Relaxed structures: Fm-3m Fe3Al(100) on Fd-3m Co3O4(100)

2 cells of Fe3Al(100) on 1 of Co3O4(100), with [010] along [011]; the film is strained by −1.4% and −1.4% in the plane and +1.6% along its normal. The learned potential PET-MAD placed the film on the substrate, for up to three pairs of terminations. DFT then relaxed up to 6 Å on each side of the interface, with the rest of the substrate held and the rest of the film rigid, and the same atoms of each slab alone.

The strained slab of Fm-3m Fe3Al(100) alone (8 Al and 24 Fe atoms), relaxed in r2SCAN+rVV10:
32
Lattice="5.6737 0 0 0 5.6737 0 0 0 24" pbc="T T F"
Fe 2.712 1.844 6.66
Fe 5.555 1.763 6.659
Fe 5.467 4.599 6.659
Fe 2.636 4.681 6.66
Fe 1.256 0.38 8.211
Al 4.095 0.385 8.22
Al 1.253 3.222 8.22
Fe 4.092 3.217 8.211
Fe 2.672 1.799 9.714
Fe 5.511 1.801 9.716
Fe 2.676 4.636 9.714
Fe 5.511 4.638 9.716
Al 1.256 0.381 11.215
Fe 4.092 0.383 11.207
Fe 1.256 3.219 11.207
Al 4.092 3.218 11.215
Fe 2.674 1.8 12.73
Fe 5.511 1.8 12.73
Fe 2.674 4.637 12.73
Fe 5.511 4.637 12.73
Fe 1.256 0.382 14.191
Al 4.092 0.382 14.191
Al 1.256 3.219 14.191
Fe 4.092 3.219 14.191
Fe 2.674 1.8 15.652
Fe 5.511 1.8 15.652
Fe 2.674 4.637 15.652
Fe 5.511 4.637 15.652
Al 1.256 0.382 17.113
Fe 4.092 0.382 17.113
Fe 1.256 3.219 17.113
Al 4.092 3.219 17.113

The strained slab of Fm-3m Fe3Al(100) alone (8 Al and 24 Fe atoms), relaxed in r2SCAN+rVV10:
32
Lattice="5.6737 0 0 0 5.6737 0 0 0 24" pbc="T T F"
Al 5.62 1.515 6.826
Al 2.783 4.352 6.826
Fe 2.783 1.515 6.939
Fe 5.62 4.352 6.939
Fe 1.364 0.097 8.253
Fe 4.201 0.097 8.253
Fe 1.364 2.933 8.253
Fe 4.201 2.933 8.253
Al 2.783 1.515 9.733
Fe 5.62 1.515 9.741
Fe 2.783 4.352 9.741
Al 5.62 4.352 9.733
Fe 1.364 0.096 11.23
Fe 4.201 0.096 11.23
Fe 1.364 2.933 11.23
Fe 4.201 2.933 11.23
Fe 2.783 1.515 12.73
Al 5.62 1.515 12.73
Al 2.783 4.352 12.73
Fe 5.62 4.352 12.73
Fe 1.365 0.096 14.191
Fe 4.201 0.096 14.191
Fe 1.365 2.933 14.191
Fe 4.201 2.933 14.191
Al 2.783 1.515 15.652
Fe 5.62 1.515 15.652
Fe 2.783 4.352 15.652
Al 5.62 4.352 15.652
Fe 1.365 0.096 17.113
Fe 4.201 0.096 17.113
Fe 1.365 2.933 17.113
Fe 4.201 2.933 17.113
